Relaxed crystal structures

ThCd2 (P6/mmm), relaxed in r2SCAN:
{"group": "P6/mmm", "cell": {"a": 5.071, "c": 3.422}, "sites": [["Th", "1a", 0, 0, 0], ["Cd", "2d", "1/3", "2/3", 0.5]]}

ThHg2 (P6/mmm), relaxed in r2SCAN:
{"group": "P6/mmm", "cell": {"a": 5.029, "c": 3.435}, "sites": [["Th", "1a", 0, 0, 0], ["Hg", "2d", "1/3", "2/3", 0.5]]}

ThHg2 (P6/mmm), relaxed in PBEsol:
{"group": "P6/mmm", "cell": {"a": 4.98, "c": 3.367}, "sites": [["Th", "1a", 0, 0, 0], ["Hg", "2d", "1/3", "2/3", 0.5]]}

ThBi2 (P4/nmm), relaxed in r2SCAN:
{"group": "P4/nmm", "origin": 2, "cell": {"a": 4.54, "c": 9.39}, "sites": [["Th", "2c", 0.25, 0.25, 0.2797], ["Bi", "2a", 0.75, 0.25, 0], ["Bi", "2c", 0.25, 0.25, 0.6364]]}
